Relaxed structures from a DFT study of these cases:
- butyltrihydroxysilane adsorbed on amorphous Si3N4 with 4.3 NH2 and 4.3 NH per nm²
- the reaction Si(nBu)(OH)3 → C4H11O3Si* + H* (by O-H scission, opening one of the surface's Si-N bonds; Si(nBu)(OH)3 = butyltrihydroxysilane) on amorphous Si3N4 with 4.3 NH2 and 4.3 NH per nm²
- the reaction NH2* + Si(nBu)(OH)3 → C4H11O3Si* + NH3 (Si(nBu)(OH)3 = butyltrihydroxysilane) on amorphous Si3N4 with 4.3 NH2 and 4.3 NH per nm²
- the reaction N-H* + Si(nBu)(OH)3 → N-Si(nBu)(OH)2* + H2O (Si(nBu)(OH)3 = butyltrihydroxysilane) on amorphous Si3N4 with 4.3 NH2 and 4.3 NH per nm²

They can include metastable forms and reference structures, such as a clean host or a free molecule. Learned potentials proposed many of the starting structures, and made any amorphous part.

A slab (C4H40N46O3Si32), relaxed in r2SCAN+rVV10 with the first 39 atoms held:
125
Lattice="10.7284 0 0 0.5929 10.8538 0 0 0 32.5" pbc="T T F"
H 2.188 4.547 6
H 5.754 2.33 6.18
H 10.494 4.26 6.169
H 3.997 7.335 6.398
H 6.981 8.052 6.418
H 3.483 2.948 6.589
H 6.258 10.457 6.727
H 5.228 4.858 6.786
Si 1.007 4.578 6.898
H 1.956 8.568 7.009
H 10.335 1.802 7.178
N 3.734 6.919 7.282
Si 5.192 1.868 7.478
N 3.711 2.662 7.536
N 8.811 6.255 7.483
H 2.967 10.382 7.474
N 5.474 0.144 7.553
H 8.732 0.884 7.606
H 11.187 8.916 7.608
N 0.959 6.191 7.706
Si 7.428 7.49 7.714
N 8.138 0.096 7.828
Si 4.791 5.75 7.882
Si 2.231 7.385 7.867
N 10.335 8.554 8.019
N 1.193 3.546 8.276
Si 10.277 6.88 8.401
N 3.258 10.443 8.433
Si 10.619 2.415 8.501
N 6.178 6.616 8.522
Si 6.696 0.455 8.708
N 6.376 2.136 8.84
Si 2.89 3.427 8.774
Si 9.291 9.658 8.783
Si 8.696 4.95 8.914
N 7.897 8.588 8.904
N 9.094 3.269 8.985
N 3.942 4.813 9.137
N 2.371 7.853 9.543
Si 2.267 0.794 9.618
N 0.547 1.145 9.562
Si 3.488 9.26 9.631
Si 7.495 3.029 9.844
N 9.793 5.969 9.781
N 7.276 4.744 9.896
N 3.087 2.258 9.994
N 4.98 8.624 10
Si 6.638 8.921 10.041
Si 6.424 6.203 10.22
N 7.105 10.534 10.345
N 9.649 10.537 10.304
Si 3.933 5.079 10.826
N 3.428 10.557 10.814
Si 10.525 0.282 10.894
Si 1.982 7.047 11.094
N 7.011 7.602 11.123
N 5.011 6.276 11.247
N 2.31 5.325 11.286
Si 10.024 5.742 11.434
N 7.786 2.461 11.464
Si 8.432 10.335 11.502
Si 3.666 2.44 11.618
N 4.653 3.778 11.597
Si 4.721 7.939 11.622
N 0.966 9.689 11.599
N 0.395 7.032 11.737
N 10.51 4.112 11.791
N 3.037 7.983 12.138
N 4.742 1.26 12.253
N 10.487 1.36 12.276
Si 9.428 2.771 12.286
N 8.987 8.853 12.315
Si 4.377 10.701 12.277
Si 1.428 4.231 12.36
Si 10.649 8.556 12.362
H 5.124 3.987 12.475
N 8.727 6.032 12.511
Si 6.461 1.756 12.559
N 2.224 2.698 12.565
Si 7.931 7.528 12.557
N 5.234 9.269 12.618
Si 2.146 9.357 12.815
N 7.371 0.351 12.891
Si 1.278 1.394 13.239
H 8.538 5.315 13.203
N 2.922 10.82 13.32
H 5.862 9.145 13.408
N 6.212 2.871 13.834
H 8.095 10.762 13.789
N 9.055 3.236 13.91
N 0.858 8.755 13.855
N 1.296 4.817 13.999
H 0.815 5.704 14.09
N 7.141 7.752 14.072
H 7.02 3.341 14.222
H 9.826 3.754 14.32
H 5.519 2.628 14.527
H 2.174 4.878 14.502
H 6.6 7 14.476
H 1.041 7.965 14.461
H 8.801 2.494 14.559
H 7.756 8.166 14.77
N 0.875 1.715 14.903
H 10.155 9.281 14.918
H 0.878 2.709 15.116
H 1.541 1.261 15.519
O 9.38 9.353 15.522
H 10.078 1.29 15.598
H 6.667 10.346 15.848
H 4.131 10.781 15.755
O 9.181 1.142 16.019
H 6.264 1.13 16.443
H 3.722 1.519 16.491
C 3.619 0.451 16.711
Si 9.533 10.526 16.665
C 6.131 0.091 16.767
H 2.68 0.308 17.253
C 5.404 10.809 17.518
O 10.853 10.224 17.609
C 7.936 10.518 17.601
H 5.257 9.757 17.785
H 10.999 9.31 17.858
H 7.775 9.507 17.995
H 7.438 0.316 18.477
H 4.878 0.504 18.463

A slab (C4H40N46O3Si32), relaxed in r2SCAN+rVV10 with the first 39 atoms held:
125
Lattice="10.7284 0 0 0.5929 10.8538 0 0 0 32.5" pbc="T T F"
H 2.188 4.547 6
H 5.754 2.33 6.18
H 10.494 4.26 6.169
H 3.997 7.335 6.398
H 6.981 8.052 6.418
H 3.483 2.948 6.589
H 6.258 10.457 6.727
H 5.228 4.858 6.786
Si 1.007 4.578 6.898
H 1.956 8.568 7.009
H 10.335 1.802 7.178
N 3.734 6.919 7.282
Si 5.192 1.868 7.478
N 3.711 2.662 7.536
N 8.811 6.255 7.483
H 2.967 10.382 7.474
N 5.474 0.144 7.553
H 8.732 0.884 7.606
H 11.187 8.916 7.608
N 0.959 6.191 7.706
Si 7.428 7.49 7.714
N 8.138 0.096 7.828
Si 4.791 5.75 7.882
Si 2.231 7.385 7.867
N 10.335 8.554 8.019
N 1.193 3.546 8.276
Si 10.277 6.88 8.401
N 3.258 10.443 8.433
Si 10.619 2.415 8.501
N 6.178 6.616 8.522
Si 6.696 0.455 8.708
N 6.376 2.136 8.84
Si 2.89 3.427 8.774
Si 9.291 9.658 8.783
Si 8.696 4.95 8.914
N 7.897 8.588 8.904
N 9.094 3.269 8.985
N 3.942 4.813 9.137
N 2.371 7.853 9.543
Si 2.257 0.798 9.612
N 0.538 1.148 9.57
Si 3.474 9.262 9.637
Si 7.491 3.033 9.85
N 9.792 5.975 9.787
N 7.277 4.75 9.899
N 3.081 2.262 9.994
N 4.976 8.642 9.991
Si 6.625 8.929 10.013
Si 6.407 6.202 10.218
N 7.102 10.531 10.339
N 9.65 10.53 10.3
Si 3.927 5.074 10.826
N 3.394 10.562 10.808
Si 10.523 0.272 10.903
Si 2.002 7.07 11.109
N 4.993 6.283 11.214
N 6.949 7.634 11.155
N 2.308 5.339 11.28
Si 10.045 5.749 11.443
N 7.766 2.469 11.476
Si 8.432 10.307 11.484
Si 3.651 2.444 11.62
N 4.648 3.783 11.635
Si 4.764 7.948 11.627
N 0.961 9.682 11.611
N 10.516 4.105 11.789
N 0.415 7.036 11.759
N 3.07 8.022 12.137
N 4.716 1.239 12.214
N 10.451 1.355 12.286
Si 9.407 2.786 12.283
Si 1.439 4.244 12.35
N 8.989 8.832 12.303
Si 4.322 10.703 12.273
Si 10.654 8.555 12.402
Si 6.416 1.749 12.544
N 8.752 6.043 12.525
N 2.211 2.698 12.57
H 4.877 4.109 12.576
Si 7.926 7.51 12.553
N 5.214 9.282 12.692
Si 2.135 9.361 12.845
H 6.178 9.58 12.821
N 7.238 0.264 12.854
Si 1.248 1.412 13.236
H 8.546 5.295 13.186
N 2.902 10.839 13.321
H 7.653 0.076 13.754
N 8.989 3.281 13.879
N 1.498 4.972 13.942
N 0.853 8.789 13.872
N 6.235 2.678 13.959
H 0.966 5.83 14.029
H 6.65 3.585 14.12
H 3.175 5.27 14.121
N 7.106 7.562 14.085
H 6.229 8.071 14.135
O 4.171 5.312 14.212
H 5.353 2.614 14.449
H 8.311 2.745 14.405
H 9.812 3.42 14.454
H 0.975 8.104 14.605
H 1.232 4.327 14.681
N 0.8 1.9 14.834
H 7.708 7.93 14.815
H 6.699 6.07 15.048
H 10.777 1.363 15.247
H 4.283 8.166 15.218
H 1.588 1.886 15.474
O 6.376 5.351 15.644
H 4.254 10.737 15.586
Si 4.748 5.268 15.728
C 4.459 8.043 16.295
O 4.349 3.794 16.364
H 5.543 8.128 16.439
H 2.914 6.568 16.668
C 4.008 6.648 16.743
C 4.369 10.551 16.656
H 2.708 9.183 16.807
H 5.436 10.593 16.896
C 3.781 9.195 17.032
H 4.841 3.505 17.134
H 3.286 0.514 17.192
H 4.243 6.508 17.805
H 3.871 9.032 18.112

A slab (C4H40N46O3Si32), relaxed in r2SCAN+rVV10 with the first 39 atoms held:
125
Lattice="10.7284 0 0 0.5929 10.8538 0 0 0 32.5" pbc="T T F"
H 2.188 4.547 6
H 5.754 2.33 6.18
H 10.494 4.26 6.169
H 3.997 7.335 6.398
H 6.981 8.052 6.418
H 3.483 2.948 6.589
H 6.258 10.457 6.727
H 5.228 4.858 6.786
Si 1.007 4.578 6.898
H 1.956 8.568 7.009
H 10.335 1.802 7.178
N 3.734 6.919 7.282
Si 5.192 1.868 7.478
N 3.711 2.662 7.536
N 8.811 6.255 7.483
H 2.967 10.382 7.474
N 5.474 0.144 7.553
H 8.732 0.884 7.606
H 11.187 8.916 7.608
N 0.959 6.191 7.706
Si 7.428 7.49 7.714
N 8.138 0.096 7.828
Si 4.791 5.75 7.882
Si 2.231 7.385 7.867
N 10.335 8.554 8.019
N 1.193 3.546 8.276
Si 10.277 6.88 8.401
N 3.258 10.443 8.433
Si 10.619 2.415 8.501
N 6.178 6.616 8.522
Si 6.696 0.455 8.708
N 6.376 2.136 8.84
Si 2.89 3.427 8.774
Si 9.291 9.658 8.783
Si 8.696 4.95 8.914
N 7.897 8.588 8.904
N 9.094 3.269 8.985
N 3.942 4.813 9.137
N 2.371 7.853 9.543
Si 2.26 0.795 9.618
N 0.538 1.141 9.569
Si 3.485 9.261 9.629
Si 7.495 3.031 9.841
N 9.804 5.96 9.786
N 7.274 4.742 9.892
N 3.081 2.263 9.999
N 4.978 8.628 10
Si 6.637 8.916 10.039
Si 6.422 6.201 10.215
N 7.099 10.53 10.343
N 9.641 10.52 10.32
Si 3.919 5.099 10.817
N 3.42 10.558 10.808
Si 10.519 0.27 10.906
Si 1.961 7.075 11.099
N 7.033 7.589 11.099
N 5.006 6.288 11.234
N 2.292 5.349 11.258
Si 10.034 5.747 11.448
N 7.781 2.466 11.464
Si 8.418 10.331 11.515
Si 3.658 2.452 11.622
N 4.635 3.804 11.622
Si 4.7 7.944 11.619
N 0.956 9.681 11.617
N 10.524 4.112 11.826
N 11.11 7.054 11.764
N 3.03 7.996 12.142
N 4.734 1.267 12.237
N 10.478 1.36 12.281
Si 9.419 2.774 12.288
Si 4.371 10.705 12.263
Si 1.455 4.254 12.353
Si 10.629 8.575 12.429
N 8.951 8.856 12.381
H 4.943 4.12 12.536
N 8.733 6.024 12.518
Si 6.441 1.773 12.55
N 2.226 2.707 12.579
Si 7.907 7.499 12.551
N 5.252 9.279 12.592
Si 2.139 9.369 12.841
N 7.37 0.383 12.894
Si 1.269 1.411 13.232
H 8.593 5.313 13.231
N 2.931 10.838 13.313
H 5.792 9.127 13.439
H 7.879 10.693 13.741
N 6.221 2.789 13.924
N 8.99 3.238 13.904
N 1.608 5.016 13.924
N 0.857 8.812 13.882
H 6.732 3.659 13.963
H 1.143 5.915 13.989
N 6.982 7.592 14.01
H 3.318 5.271 14.147
H 6.268 6.88 14.137
H 5.271 2.912 14.244
H 8.387 2.592 14.4
O 4.279 5.334 14.436
H 9.838 3.34 14.454
H 0.963 8.154 14.64
H 1.325 4.426 14.7
N 0.815 1.903 14.829
H 7.526 7.633 14.863
H 4.412 8.255 15.194
H 0.118 1.309 15.263
H 4.694 10.852 15.354
H 1.612 1.965 15.454
Si 4.415 5.381 16.055
H 6.479 4.516 16.181
C 4.44 8.225 16.289
O 6.009 5.312 16.445
C 4.656 10.744 16.44
H 2.674 6.991 16.538
H 2.814 9.625 16.455
O 3.6 4.05 16.606
H 5.501 8.184 16.561
H 3.635 0.814 16.84
C 3.743 6.952 16.787
C 3.839 9.519 16.831
H 5.682 10.666 16.812
H 3.625 3.895 17.553
H 3.791 6.905 17.882
H 3.765 9.453 17.923

A slab (C4H40N46O3Si32), relaxed in r2SCAN+rVV10 with the first 39 atoms held:
125
Lattice="10.7284 0 0 0.5929 10.8538 0 0 0 32.5" pbc="T T F"
H 2.188 4.547 6
H 5.754 2.33 6.18
H 10.494 4.26 6.169
H 3.997 7.335 6.398
H 6.981 8.052 6.418
H 3.483 2.948 6.589
H 6.258 10.457 6.727
H 5.228 4.858 6.786
Si 1.007 4.578 6.898
H 1.956 8.568 7.009
H 10.335 1.802 7.178
N 3.734 6.919 7.282
Si 5.192 1.868 7.478
N 3.711 2.662 7.536
N 8.811 6.255 7.483
H 2.967 10.382 7.474
N 5.474 0.144 7.553
H 8.732 0.884 7.606
H 11.187 8.916 7.608
N 0.959 6.191 7.706
Si 7.428 7.49 7.714
N 8.138 0.096 7.828
Si 4.791 5.75 7.882
Si 2.231 7.385 7.867
N 10.335 8.554 8.019
N 1.193 3.546 8.276
Si 10.277 6.88 8.401
N 3.258 10.443 8.433
Si 10.619 2.415 8.501
N 6.178 6.616 8.522
Si 6.696 0.455 8.708
N 6.376 2.136 8.84
Si 2.89 3.427 8.774
Si 9.291 9.658 8.783
Si 8.696 4.95 8.914
N 7.897 8.588 8.904
N 9.094 3.269 8.985
N 3.942 4.813 9.137
N 2.371 7.853 9.543
Si 2.264 0.792 9.619
N 0.543 1.142 9.563
Si 3.489 9.259 9.631
Si 7.495 3.031 9.843
N 9.793 5.969 9.779
N 7.276 4.745 9.893
N 3.081 2.258 9.995
N 4.981 8.622 9.998
Si 6.637 8.923 10.04
Si 6.426 6.205 10.22
N 7.104 10.534 10.349
N 9.647 10.526 10.308
Si 3.936 5.077 10.827
N 3.428 10.556 10.813
Si 10.521 0.279 10.895
Si 1.987 7.046 11.093
N 7.01 7.607 11.127
N 5.014 6.274 11.248
N 2.314 5.324 11.29
Si 10.029 5.742 11.43
N 7.785 2.471 11.464
Si 8.43 10.32 11.509
Si 3.661 2.44 11.619
N 4.653 3.775 11.597
Si 4.728 7.939 11.624
N 0.965 9.692 11.611
N 0.399 7.03 11.732
N 10.514 4.112 11.783
N 3.042 7.983 12.133
N 4.739 1.26 12.248
N 10.478 1.362 12.273
Si 9.428 2.778 12.278
N 8.996 8.846 12.329
Si 4.376 10.699 12.278
Si 1.428 4.232 12.363
Si 10.657 8.549 12.37
Si 6.456 1.753 12.548
H 5.122 3.985 12.475
N 8.732 6.029 12.507
N 2.222 2.697 12.572
Si 7.934 7.522 12.559
N 5.227 9.267 12.626
Si 2.151 9.353 12.818
N 7.327 0.323 12.884
Si 1.273 1.39 13.236
H 8.539 5.309 13.194
N 2.92 10.821 13.317
H 5.903 9.174 13.378
H 7.659 0.054 13.8
N 6.221 2.865 13.83
N 9.057 3.251 13.903
N 0.878 8.723 13.86
N 1.28 4.812 14.002
H 0.788 5.692 14.102
N 7.136 7.732 14.069
H 7.026 3.354 14.199
H 9.834 3.76 14.312
H 6.558 6.989 14.437
H 1.093 7.904 14.418
H 8.792 2.509 14.547
H 5.537 2.627 14.532
H 2.149 4.868 14.521
H 7.761 8.086 14.791
N 0.841 1.677 14.899
H 10.209 9.062 15.034
H 0.816 2.662 15.146
H 10.016 1.142 15.417
H 1.481 1.205 15.527
O 9.092 0.932 15.75
O 9.479 9.087 15.694
H 4.134 10.107 15.855
H 3.687 0.991 16.033
H 6.666 9.894 15.958
H 6.237 0.772 16.145
C 3.614 0.054 16.595
Si 9.549 10.431 16.637
C 6.725 10.691 16.709
H 2.68 0.07 17.165
C 5.419 10.724 17.495
O 10.893 10.384 17.595
C 7.963 10.488 17.591
H 11.142 9.521 17.929
H 5.322 9.793 18.065
H 4.872 0.676 18.237
H 7.86 9.557 18.163
H 7.435 0.438 18.333

A slab (C4H40N46O3Si32), relaxed in r2SCAN+rVV10 with the first 39 atoms held:
125
Lattice="10.7284 0 0 0.5929 10.8538 0 0 0 32.5" pbc="T T F"
H 2.188 4.547 6
H 5.754 2.33 6.18
H 10.494 4.26 6.169
H 3.997 7.335 6.398
H 6.981 8.052 6.418
H 3.483 2.948 6.589
H 6.258 10.457 6.727
H 5.228 4.858 6.786
Si 1.007 4.578 6.898
H 1.956 8.568 7.009
H 10.335 1.802 7.178
N 3.734 6.919 7.282
Si 5.192 1.868 7.478
N 3.711 2.662 7.536
N 8.811 6.255 7.483
H 2.967 10.382 7.474
N 5.474 0.144 7.553
H 8.732 0.884 7.606
H 11.187 8.916 7.608
N 0.959 6.191 7.706
Si 7.428 7.49 7.714
N 8.138 0.096 7.828
Si 4.791 5.75 7.882
Si 2.231 7.385 7.867
N 10.335 8.554 8.019
N 1.193 3.546 8.276
Si 10.277 6.88 8.401
N 3.258 10.443 8.433
Si 10.619 2.415 8.501
N 6.178 6.616 8.522
Si 6.696 0.455 8.708
N 6.376 2.136 8.84
Si 2.89 3.427 8.774
Si 9.291 9.658 8.783
Si 8.696 4.95 8.914
N 7.897 8.588 8.904
N 9.094 3.269 8.985
N 3.942 4.813 9.137
N 2.371 7.853 9.543
Si 2.259 0.794 9.618
N 0.537 1.138 9.565
Si 3.485 9.262 9.63
Si 7.497 3.03 9.835
N 9.803 5.961 9.787
N 7.273 4.741 9.89
N 3.078 2.263 10
N 4.978 8.631 10.004
Si 6.638 8.916 10.04
Si 6.423 6.201 10.215
N 7.099 10.531 10.344
N 9.64 10.511 10.32
Si 3.916 5.101 10.817
N 3.42 10.559 10.809
Si 10.518 0.266 10.902
Si 1.959 7.079 11.102
N 7.037 7.588 11.097
N 5.007 6.289 11.237
N 2.292 5.353 11.267
Si 10.034 5.75 11.449
N 7.788 2.459 11.45
Si 8.417 10.327 11.517
Si 3.653 2.452 11.624
N 4.627 3.807 11.627
Si 4.697 7.945 11.62
N 0.955 9.681 11.621
N 10.529 4.114 11.822
N 11.107 7.058 11.764
N 3.029 7.999 12.144
N 4.735 1.269 12.236
N 10.475 1.361 12.27
Si 9.423 2.777 12.279
Si 4.372 10.706 12.264
Si 1.456 4.255 12.359
Si 10.626 8.576 12.438
N 8.945 8.856 12.392
Si 6.447 1.773 12.53
H 4.897 4.137 12.549
N 8.732 6.023 12.52
N 2.222 2.703 12.582
Si 7.901 7.497 12.555
N 5.258 9.279 12.592
Si 2.136 9.369 12.847
N 7.371 0.386 12.893
Si 1.261 1.404 13.228
H 8.605 5.314 13.238
N 2.935 10.839 13.316
H 5.754 9.118 13.464
H 7.879 10.699 13.741
H 6.729 3.725 13.794
N 6.259 2.832 13.88
N 8.994 3.255 13.888
N 1.606 4.994 13.943
N 0.855 8.817 13.885
H 1.196 5.919 14.011
N 6.957 7.556 14.015
H 6.272 6.806 14.085
H 5.303 2.982 14.171
H 3.326 5.152 14.255
H 8.363 2.643 14.392
H 9.83 3.375 14.45
O 4.304 5.155 14.477
H 1.248 4.408 14.692
H 0.953 8.186 14.666
N 0.767 1.858 14.825
H 7.519 7.504 14.858
H 10.702 1.328 15.166
H 1.511 1.773 15.508
H 3.646 2.413 15.501
H 6.662 4.262 15.815
H 3.846 10.761 15.823
Si 4.656 5.236 16.074
O 6.29 5.073 16.177
H 4.584 7.475 16.29
H 5.1 2.324 16.462
C 4.021 2.508 16.53
O 4.265 6.683 16.729
C 3.675 0.013 16.826
H 5.344 10.685 16.756
C 3.759 3.929 17.045
H 2.682 4.14 17.032
C 3.406 1.406 17.389
H 2.325 1.573 17.485
H 3.84 10.087 17.46
H 4.067 4.009 18.094
H 3.806 1.486 18.405

A slab (C4H40N46O3Si32), relaxed in r2SCAN+rVV10 with the first 39 atoms held:
125
Lattice="10.7284 0 0 0.5929 10.8538 0 0 0 32.5" pbc="T T F"
H 2.188 4.547 6
H 5.754 2.33 6.18
H 10.494 4.26 6.169
H 3.997 7.335 6.398
H 6.981 8.052 6.418
H 3.483 2.948 6.589
H 6.258 10.457 6.727
H 5.228 4.858 6.786
Si 1.007 4.578 6.898
H 1.956 8.568 7.009
H 10.335 1.802 7.178
N 3.734 6.919 7.282
Si 5.192 1.868 7.478
N 3.711 2.662 7.536
N 8.811 6.255 7.483
H 2.967 10.382 7.474
N 5.474 0.144 7.553
H 8.732 0.884 7.606
H 11.187 8.916 7.608
N 0.959 6.191 7.706
Si 7.428 7.49 7.714
N 8.138 0.096 7.828
Si 4.791 5.75 7.882
Si 2.231 7.385 7.867
N 10.335 8.554 8.019
N 1.193 3.546 8.276
Si 10.277 6.88 8.401
N 3.258 10.443 8.433
Si 10.619 2.415 8.501
N 6.178 6.616 8.522
Si 6.696 0.455 8.708
N 6.376 2.136 8.84
Si 2.89 3.427 8.774
Si 9.291 9.658 8.783
Si 8.696 4.95 8.914
N 7.897 8.588 8.904
N 9.094 3.269 8.985
N 3.942 4.813 9.137
N 2.371 7.853 9.543
Si 2.249 0.796 9.613
N 0.528 1.14 9.57
Si 3.473 9.264 9.64
Si 7.493 3.033 9.845
N 9.804 5.963 9.784
N 7.271 4.746 9.887
N 3.073 2.261 9.993
N 4.973 8.641 10.009
Si 6.627 8.92 10.015
Si 6.416 6.204 10.219
N 7.095 10.527 10.346
N 9.64 10.507 10.316
Si 3.918 5.094 10.82
N 3.392 10.564 10.81
Si 10.516 0.259 10.908
Si 1.978 7.083 11.112
N 6.988 7.622 11.122
N 5.005 6.282 11.238
N 2.296 5.353 11.262
Si 10.043 5.74 11.442
N 7.771 2.471 11.472
Si 8.418 10.297 11.502
Si 3.643 2.44 11.617
N 4.624 3.79 11.621
Si 4.742 7.948 11.637
N 0.952 9.67 11.62
N 10.536 4.109 11.824
N 0.391 7.044 11.773
N 3.053 8.021 12.145
N 4.717 1.244 12.22
N 10.447 1.352 12.282
Si 9.416 2.787 12.286
Si 4.315 10.707 12.278
Si 1.468 4.253 12.365
Si 10.629 8.561 12.436
N 8.953 8.835 12.37
Si 6.419 1.756 12.534
H 4.984 4.072 12.527
N 8.7 5.987 12.464
N 2.212 2.688 12.572
Si 7.918 7.477 12.556
N 5.188 9.271 12.723
N 7.24 0.282 12.868
Si 2.12 9.363 12.872
H 6.156 9.539 12.87
Si 1.241 1.407 13.236
H 8.624 5.323 13.231
N 2.901 10.842 13.324
H 7.64 0.074 13.77
N 6.225 2.761 13.901
N 8.998 3.264 13.896
N 1.639 5.001 13.928
N 0.829 8.82 13.887
H 6.739 3.617 14.033
H 1.187 5.906 13.991
H 6.306 6.752 14.049
N 7.078 7.417 14.056
H 3.473 5.483 14.339
H 8.37 2.673 14.427
H 5.337 2.783 14.377
H 9.834 3.41 14.453
H 6.754 8.276 14.477
H 4.467 8.557 14.564
H 1.343 4.422 14.707
O 4.364 5.678 14.713
H 0.909 8.239 14.707
N 0.773 1.876 14.833
H 10.714 1.357 15.201
O 4.095 8.264 15.412
H 1.533 1.786 15.498
H 1.588 6.765 15.719
H 9.847 6.415 15.78
Si 4.379 6.747 15.971
H 6.628 6.694 16.171
O 5.832 6.593 16.706
C 1.681 6.874 16.804
C 9.894 6.604 16.858
H 9.746 7.677 17.007
H 1.606 7.949 16.997
C 3.067 6.376 17.232
H 0.62 5.068 17.279
H 9.05 6.087 17.319
H 3.051 5.287 17.364
C 0.501 6.147 17.438
H 3.346 6.791 18.205
H 0.514 6.295 18.523

A slab (H28N46Si31), relaxed in r2SCAN+rVV10 with the first 39 atoms held:
105
Lattice="10.7284 0 0 0.5929 10.8538 0 0 0 32.5" pbc="T T F"
H 2.188 4.547 6
H 5.754 2.33 6.18
H 10.494 4.26 6.169
H 3.997 7.335 6.398
H 6.981 8.052 6.418
H 3.483 2.948 6.589
H 6.258 10.457 6.727
H 5.228 4.858 6.786
Si 1.007 4.578 6.898
H 1.956 8.568 7.009
H 10.335 1.802 7.178
N 3.734 6.919 7.282
Si 5.192 1.868 7.478
N 3.711 2.662 7.536
N 8.811 6.255 7.483
H 2.967 10.382 7.474
N 5.474 0.144 7.553
H 8.732 0.884 7.606
H 11.187 8.916 7.608
N 0.959 6.191 7.706
Si 7.428 7.49 7.714
N 8.138 0.096 7.828
Si 4.791 5.75 7.882
Si 2.231 7.385 7.867
N 10.335 8.554 8.019
N 1.193 3.546 8.276
Si 10.277 6.88 8.401
N 3.258 10.443 8.433
Si 10.619 2.415 8.501
N 6.178 6.616 8.522
Si 6.696 0.455 8.708
N 6.376 2.136 8.84
Si 2.89 3.427 8.774
Si 9.291 9.658 8.783
Si 8.696 4.95 8.914
N 7.897 8.588 8.904
N 9.094 3.269 8.985
N 3.942 4.813 9.137
N 2.371 7.853 9.543
Si 2.262 0.796 9.616
N 0.541 1.136 9.558
Si 3.484 9.262 9.631
Si 7.498 3.028 9.84
N 9.795 5.969 9.783
N 7.276 4.741 9.896
N 3.079 2.261 9.997
N 4.979 8.627 9.998
Si 6.638 8.92 10.039
Si 6.423 6.2 10.215
N 7.104 10.532 10.345
N 9.649 10.519 10.316
Si 3.923 5.09 10.825
N 3.423 10.561 10.811
Si 10.532 0.266 10.9
Si 1.965 7.063 11.102
N 7.03 7.592 11.101
N 5.012 6.282 11.248
N 2.298 5.337 11.284
Si 10.028 5.747 11.438
N 7.793 2.457 11.458
Si 8.428 10.337 11.509
Si 3.653 2.448 11.624
N 4.639 3.788 11.6
Si 4.704 7.944 11.613
N 0.964 9.676 11.614
N 10.508 4.114 11.79
N 11.107 7.047 11.755
N 3.036 7.986 12.143
N 4.738 1.27 12.252
N 10.499 1.358 12.263
Si 9.445 2.758 12.272
Si 4.373 10.706 12.27
Si 1.427 4.236 12.365
Si 10.637 8.57 12.422
N 8.96 8.86 12.373
Si 6.456 1.772 12.545
H 5.112 4.005 12.474
N 8.731 6.03 12.52
Si 7.916 7.514 12.544
N 2.217 2.701 12.575
N 5.259 9.277 12.588
Si 2.142 9.356 12.841
N 7.388 0.385 12.897
H 8.515 5.306 13.192
Si 1.279 1.389 13.265
N 2.939 10.816 13.328
H 5.765 9.119 13.452
H 7.897 10.687 13.738
N 6.228 2.894 13.822
N 9.086 3.185 13.924
N 0.862 8.789 13.873
N 1.302 4.843 13.997
N 7.036 7.638 14.038
H 0.949 5.791 14.054
H 7.061 3.32 14.211
H 9.853 3.736 14.301
H 6.422 6.867 14.272
H 8.974 2.377 14.527
H 5.517 2.687 14.507
H 2.169 4.797 14.519
H 0.969 8.115 14.616
H 7.624 7.833 14.839
N 0.857 1.665 14.907
H 0.783 2.624 15.213
H 1.415 1.13 15.556
